Relaxed point defects in PbCa2O4 (Pbam)

Each is one defect in a periodic cell, named by the atoms that it adds and removes. Nearby atoms may have rearranged, and its site needn't be the most stable one. Unless it was free, the lattice is the bulk crystal's, which may come from another functional.

Ca in place of one O atom (Ca25O47Pb12, charge -3, atomic moments summing to 0.9 μB), loosely relaxed in r2SCAN:
84
Lattice="5.8335 -9.7777 0 5.8335 9.7777 0 5.8335 0 10.1631" pbc="T T T"
O 4.901 -7.849 0.032
O 1.169 -1.72 0.101
Ca 2.352 0.312 0.097
O 2.027 2.555 0.153
Ca 6.203 -6.681 1.748
O 4.317 -5.351 1.657
Ca 5.513 -3.242 1.664
Ca 8.274 -1.74 1.707
Ca 6.365 3.085 1.696
O 7.431 5.349 1.663
O 7.152 0.56 1.825
Ca 9.172 1.784 1.77
Ca 3.594 2.283 1.829
Ca 5.429 6.596 1.791
Ca 2.532 -2.125 1.853
O 9.967 -0.354 1.937
O 7.215 -4.606 1.998
O 3.692 -0.102 1.984
O 4.476 4.457 1.98
O 6.577 -1.948 3.329
Pb 11.92 0.129 3.28
O 3.847 -2.996 3.415
O 9.513 -2.896 3.39
Pb 5.714 0.015 3.351
O 7.936 2.942 3.421
Pb 8.828 4.834 3.421
O 6.703 7.64 3.408
O 7.949 -6.906 3.491
Pb 8.746 -4.877 3.478
O 5.095 2.029 3.514
O 10.785 2.17 3.45
Ca 8.358 -1.723 5.036
O 10.378 -0.483 5.004
O 7.245 0.392 5.02
Ca 9.209 1.667 5.03
O 7.385 5.37 5.042
Ca 9.168 -8.082 5.11
O 10.18 -5.288 5.129
Ca 5.426 -3.071 5.087
Ca 11.262 -3.057 5.058
O 4.471 -0.524 5.072
Ca 6.27 3.18 5.112
Ca 12.068 3.174 5.091
O 10.206 4.528 5.091
Ca 8.309 7.992 5.102
O 7.367 -4.379 5.158
O 13.175 0.372 5.279
O 7.999 2.866 6.644
O 10.856 -7.773 6.724
Pb 5.893 0.041 6.72
O 10.919 2.006 6.701
Pb 8.741 4.876 6.725
Pb 8.79 -4.904 6.781
O 9.605 -2.942 6.757
O 6.646 -1.978 6.776
O 12.438 -2.018 6.825
Pb 11.618 -0.016 6.762
O 13.78 2.944 6.771
O 9.53 6.867 6.788
O 15.906 -0.351 8.145
O 13.032 -4.736 8.23
Ca 8.342 -1.929 8.347
O 9.924 -0.255 8.273
O 7.195 0.582 8.325
Ca 9.321 2.066 8.316
O 10.255 4.423 8.252
Ca 14.117 -1.711 8.428
Ca 14.983 1.804 8.432
Ca 11.232 6.559 8.378
Ca 12.123 -6.897 8.509
O 10.145 -5.441 8.476
Ca 11.341 -3.288 8.453
O 13.006 0.47 8.451
Ca 12.129 3.08 8.477
O 13.24 5.407 8.494
Pb 8.802 -4.918 10.148
O 9.669 -2.941 10.139
O 15.744 -2.509 10.134
O 12.735 -2.424 10.126
Pb 14.455 -4.723 10.156
Pb 16.851 -0.351 10.152
Pb 11.53 -0.097 10.159
O 10.824 2.136 10.154
O 13.769 2.925 10.153
